Relaxed crystal structures

Na2Ni3O5 (C2/m), relaxed in r2SCAN+U:
{"group": "C2/m", "cell": {"a": 10.182, "b": 2.87, "c": 7.416, "beta": 117.83}, "sites": [["Na", "4i", 0.7971, 0, 0.1958], ["Ni", "2a", 0, 0, 0], ["Ni", "4i", 0.6007, 0, 0.4048], ["O", "4i", 0.4276, 0, 0.0977], ["O", "4i", 0.1874, 0, 0.3186], ["O", "2c", 0, 0, 0.5]]}

Na2Ni3O5 (P-1), relaxed in r2SCAN+U:
{"group": "P-1", "cell": {"a": 5.278, "b": 5.757, "c": 7.932, "alpha": 111.26, "beta": 120.93, "gamma": 74.16}, "sites": [["Na", "2i", 0.5918, 0.7002, 0.198], ["Na", "2i", 0.595, 0.1989, 0.1937], ["Ni", "1a", 0, 0, 0], ["Ni", "1c", 0, 0.5, 0], ["Ni", "2i", 0.199, 0.4034, 0.4047], ["Ni", "2i", 0.2033, 0.9007, 0.4051], ["O", "2i", 0.8591, 0.8365, 0.1022], ["O", "2i", 0.851, 0.3342, 0.094], ["O", "2i", 0.3773, 0.0772, 0.3216], ["O", "2i", 0.3689, 0.5547, 0.3158], ["O", "2i", 0.0027, 0.2693, 0.5003]]}

Na2Ni3O5 (P-1), relaxed in HSE06:
{"group": "P-1", "cell": {"a": 5.276, "b": 5.729, "c": 7.915, "alpha": 111.19, "beta": 120.58, "gamma": 74.21}, "sites": [["Na", "2i", 0.5908, 0.7013, 0.199], ["Na", "2i", 0.596, 0.1986, 0.1942], ["Ni", "1a", 0, 0, 0], ["Ni", "1c", 0, 0.5, 0], ["Ni", "2i", 0.1952, 0.404, 0.4034], ["Ni", "2i", 0.2028, 0.8998, 0.404], ["O", "2i", 0.8607, 0.8355, 0.1008], ["O", "2i", 0.8506, 0.3331, 0.0918], ["O", "2i", 0.3724, 0.0835, 0.3223], ["O", "2i", 0.3636, 0.5511, 0.3152], ["O", "2i", 0.004, 0.2753, 0.5011]]}
